Relaxed structures from a DFT study of H on O's site in a stack of amorphous Al2O3 between Mo(110) electrodes

They can include metastable forms and reference structures, such as a clean host or a free molecule. Learned potentials proposed many of the starting structures, and made any amorphous part.

A periodic cell (Al66Mo80O99), relaxed in r2SCAN:
245
Lattice="10.3305 0 0 -0.961 10.8722 0 0.2817 -0.5914 27.2371" pbc="T T T"
Mo 1.23 0.793 0.013
Mo 8.706 4.244 0.016
Mo 0.793 6.214 0.046
Mo 5.436 10.607 0.027
Mo 8.901 1.475 0.055
Mo 3.616 2.879 0.058
Mo 6.073 5.021 0.083
Mo 8.519 6.913 0.051
Mo 2.442 1.878 2.147
Mo 6.988 8.701 2.119
Mo 4.332 9.387 2.137
Mo 1.727 10.025 2.131
Mo 7.734 0.553 2.174
Mo 5.062 1.238 2.162
Mo -0.177 2.568 2.183
Mo 7.482 3.232 2.198
Mo 4.843 3.948 2.158
Mo 2.22 4.588 2.169
Mo -0.396 5.231 2.187
Mo 7.259 5.996 2.192
Mo 4.589 6.652 2.191
Mo 1.954 7.284 2.172
Mo -0.671 7.98 2.186
Mo -0.903 10.705 2.184
Mo 3.869 0.211 4.384
Mo 1.252 0.841 4.396
Mo 8.923 1.543 4.412
Mo 6.273 2.24 4.392
Mo 3.636 2.909 4.41
Mo 1.01 3.556 4.384
Mo 8.684 4.267 4.417
Mo 6.044 4.945 4.414
Mo 3.405 5.612 4.404
Mo 0.771 6.297 4.384
Mo 8.448 6.988 4.372
Mo 5.786 7.683 4.396
Mo 3.157 8.356 4.401
Mo 0.529 9.011 4.409
Mo 8.202 9.703 4.401
Mo 5.557 10.398 4.377
Mo 10.371 -0.143 6.626
Mo 7.705 0.562 6.611
Mo 5.097 1.198 6.623
Mo 10.145 2.558 6.61
Mo 2.213 4.627 6.622
Mo 9.898 5.258 6.611
Mo 7.22 5.991 6.599
Mo 4.615 6.676 6.62
Mo 1.953 7.318 6.645
Mo 9.666 7.993 6.634
Mo 6.99 8.723 6.593
Mo 4.32 9.4 6.577
Mo 2.446 1.892 6.662
Mo 7.498 3.271 6.661
Mo 4.871 3.911 6.682
Mo 1.717 10.026 6.651
Mo 3.344 5.505 8.73
Mo 8.418 6.911 8.744
Mo 5.644 7.8 8.702
Mo 3.87 0.179 8.8
Mo 9.059 1.571 8.772
Mo 3.68 2.846 8.801
Mo 1.004 3.671 8.819
Mo 8.72 4.288 8.776
Mo 3.09 8.194 8.836
Mo 0.411 9.046 8.81
Mo 8.211 9.777 8.796
Mo 1.322 0.795 8.912
Mo 6.015 4.902 8.93
Mo 0.645 6.346 8.901
Mo 5.619 10.44 8.881
Mo 6.281 2.28 8.981
O 6.731 6.687 9.918
O 9.786 3.103 10.154
O 2.653 4.086 10.247
O 1.469 7.829 10.297
O 4.477 7.755 10.739
O 4.011 -0.215 11.002
Al 7.88 0.436 11.04
O 1.126 0.988 11.069
Al 5.044 1.406 11.135
O 5.469 4.938 11.13
Al -0.787 10.306 11.117
Al 4.449 9.496 11.153
Al 8.71 6.36 11.306
Al 6.684 3.694 11.459
Al 5.651 6.631 11.528
O 3.483 1.974 11.849
Al 9.641 3.149 11.917
Al 2.589 3.445 11.89
Al 2.56 0.349 11.965
O 8.232 2.018 12.03
Al 0.968 7.963 12.04
O 8.519 4.633 12.077
O 0.569 9.669 12.143
O 7.289 6.926 12.232
O 8.12 10.464 12.218
O -0.385 6.98 12.308
O 0.922 3.539 12.554
O 5.93 0.989 12.756
O 4.047 9.385 12.921
O 6.261 3.459 13.26
O 5.06 6.891 13.267
O 3.203 4.071 13.44
O 1.96 7.506 13.51
Al 7.368 2.034 13.628
O 3.02 0.235 13.732
Al 4.826 0.11 13.824
Al 3.717 7.91 13.789
Al 8.735 4.978 13.866
Al 6.753 7.217 13.866
Al 7.96 10.208 13.955
O 8.791 3.212 14.231
Al 4.763 3.67 14.243
Al 1.523 4.199 14.253
O 7.083 8.798 14.348
O 0.046 5.388 14.386
O 7.853 0.637 14.678
O 7.547 5.901 14.784
O 9.501 10.523 14.894
Al 1.094 6.713 14.954
Al 1.924 -0.146 15.071
O 4.647 2.152 15.138
O 0.93 2.994 15.336
O 4.452 10.375 15.335
O 5.113 5.008 15.38
O 2.319 5.504 15.374
O 3.859 7.791 15.551
Al 9.523 3.235 15.932
O 1.719 9.333 15.861
Al 3.848 6.065 16.023
Al 6.984 -0.168 16.121
O 2.117 1.106 16.288
Al 6.701 5.192 16.313
O 7.864 3.79 16.518
Al 9.873 -0.1 16.595
Al 3.79 1.593 16.562
O 0.454 7.063 16.613
Al 3.542 9.394 16.602
O 7.482 9.786 16.734
O 9.716 1.664 16.94
Al 1.411 2.635 17.133
O 6.839 1.15 17.316
O 0.222 4.104 17.299
O 6.592 6.693 17.346
Al 0.868 8.643 17.352
O 4.293 0.237 17.53
O 5.207 9.452 17.553
O -0.242 10.008 17.582
O 3.183 2.876 17.682
O 3.972 6.188 17.717
Al 6.702 8.437 17.7
Al 6.889 2.849 17.829
O 5.832 4.25 17.769
Al 0.406 5.725 17.887
O 2.614 8.644 18.074
Al 5.747 0.237 18.625
Al 9.518 1.872 18.727
Al 5.373 5.659 18.769
O 8.264 3.089 19.036
O 1.72 6.174 18.995
Al 3.238 7.168 18.994
O 0.869 2.282 19.051
O 9.522 5.931 19.134
O 9.384 0.217 19.218
O 5.625 2.129 19.235
Al 4.071 3.031 19.218
O 0.35 8.403 19.164
O 7.369 8.517 19.346
Al -0.527 9.928 19.444
Al 2.223 9.641 19.615
Al 8.392 4.76 19.687
O 4.93 7.214 19.732
O 4.004 4.666 19.84
O 3.778 10.272 19.934
O 1.913 -0.077 20.033
O 6.739 5.362 20.045
O 6.952 0.241 20.062
Al 0.8 7.029 20.301
Al 7.425 10.083 20.401
Al 1.64 1.613 20.493
O 3.304 2.158 20.63
Al 6.449 7.57 20.644
O 2.342 8.16 20.582
Al 6.56 1.836 20.905
O 9.073 9.808 21.163
O 9.103 4.566 21.346
Al 3.245 5.051 21.395
Al 4.762 10.063 21.386
O 6.296 9.135 21.486
O 8.142 1.953 21.57
O 5.697 3.3 21.589
O -0.352 7.436 21.626
O 1.924 6.139 21.675
O 0.611 2.046 21.941
Al 6.185 4.991 21.918
O 7.291 6.606 22.018
O 5.424 0.854 22.137
Al 9.367 2.967 22.111
O 4.625 5.874 22.136
Al 4.229 2.446 22.211
Al 9.002 6.129 22.174
Al 2.636 7.726 22.354
O 3.898 8.971 22.495
O 2.963 3.749 22.551
Al -0.44 9.055 22.593
O 1.391 -0.276 23.431
O 1.218 8.312 23.483
Al 0.701 1.327 23.646
O 8.402 8.888 23.647
O 9.283 3.507 23.787
O 6.154 4.724 23.766
O 8.939 6.16 23.917
O 4.396 2.188 23.984
Al 4.776 5.989 23.953
O 5.84 7.422 24.031
O 5.76 10.245 23.967
Al 5.5 0.724 24.052
O 9.317 0.963 24.062
O 3.318 7.148 24.068
Al 7.589 7.33 24.125
Al 2.378 3.951 24.239
Al 4.612 8.795 24.188
Al 7.493 10.3 24.231
O 1.17 5.309 24.437
O 6.728 1.972 24.711
O 1.487 2.503 24.701
Al 1.52 9.832 24.707
O 3.316 10.272 24.682
Al 5.468 3.424 24.849
O 3.894 4.671 24.906
Al 9.756 4.882 24.911
Al 1.667 7.033 24.871
Al 8.474 2.376 24.954
O 7.732 7.482 25.934
O 4.917 8.505 26.016
O 7.488 10.208 25.993
Mo 4.123 -0.304 27.081
Mo 6.528 1.762 27.139
Mo 1.245 2.865 27.061
Mo 3.72 5.044 27.119
Mo 0.845 8.438 27.13
Mo 6.073 7.09 27.188
Mo 3.453 7.678 27.234
Mo 8.573 8.998 27.212
